Hexagonal Y3PdIn2Al3 from first principles

The starting structure is a guess, made by putting other elements into another crystal's structure, and relaxing or resizing it with learned potentials.

The geometry is from r2SCAN (our DFT code, 500 eV cutoff) under symmetry constraints. Values from PBEsol (our DFT code) and the machine-learned potential PET-OMat-S follow a separate relaxation.

Computing times, on virtual CPUs of a shared AMD EPYC server
Method | k-points | One run
r2SCAN (our DFT code) | 6×6×8 | 67 s on 1 CPU
r2SCAN (VASP) | 6×6×8 | not given
PBEsol (our DFT code) | 6×6×8 | 38 s on 1 CPU
r2SCAN+SOC (our DFT code) | 6×6×8 | 75 s on 2 CPUs
HSE06 (our DFT code) | 6×6×8 | 1.8 min on 8 CPUs
HISS (our DFT code) | 6×6×8 | 91 s on 8 CPUs
PET-OMat-S | n/a | under 1 s on 1 CPU
One run is the wall time to compute the 9-atom cell from scratch, at fixed geometry with those k-points, plus any analysis of its bands, orbitals and charges, which differs between methods.

The density of states is a broadened average over interpolated bands, and can be 20% or more from the value at the Fermi level itself.

data_Y3PdIn2Al3
_symmetry_space_group_name_H-M 'P-62m'
_symmetry_Int_Tables_number 189
_cell_length_a 7.169
_cell_length_b 7.169
_cell_length_c 4.431
_cell_angle_alpha 90
_cell_angle_beta 90
_cell_angle_gamma 120
loop_
_atom_site_label
_atom_site_fract_x
_atom_site_fract_y
_atom_site_fract_z
Al1 0 0.7745 0.5
Y1 0 0.4057 0
Pd1 0 0 0
In1 0.3333 0.6667 0.5

At 0 K, PBEsol finds no imaginary vibration at the zone centre.

Formation energy (eV/atom): r2SCAN gives −0.737, PBEsol gives −0.681, PET-OMat-S gives −0.630
Volume per atom (Å³): r2SCAN gives 21.91, PBEsol gives 21.35, PET-OMat-S gives 22.16
Bulk modulus (GPa): PBEsol gives 86, PET-OMat-S gives 74
Density of states at E_F (states/eV per atom): r2SCAN gives 0.29, PBEsol gives 0.31
Shear modulus (GPa): PBEsol gives 57, PET-OMat-S gives 50
Debye temperature from elasticity (K): PBEsol gives 368, PET-OMat-S gives 347
Highest phonon at Γ (cm⁻¹): PBEsol gives 314, PET-OMat-S gives 292

It has no band gap in r2SCAN. It has none in HSE06 or HISS either.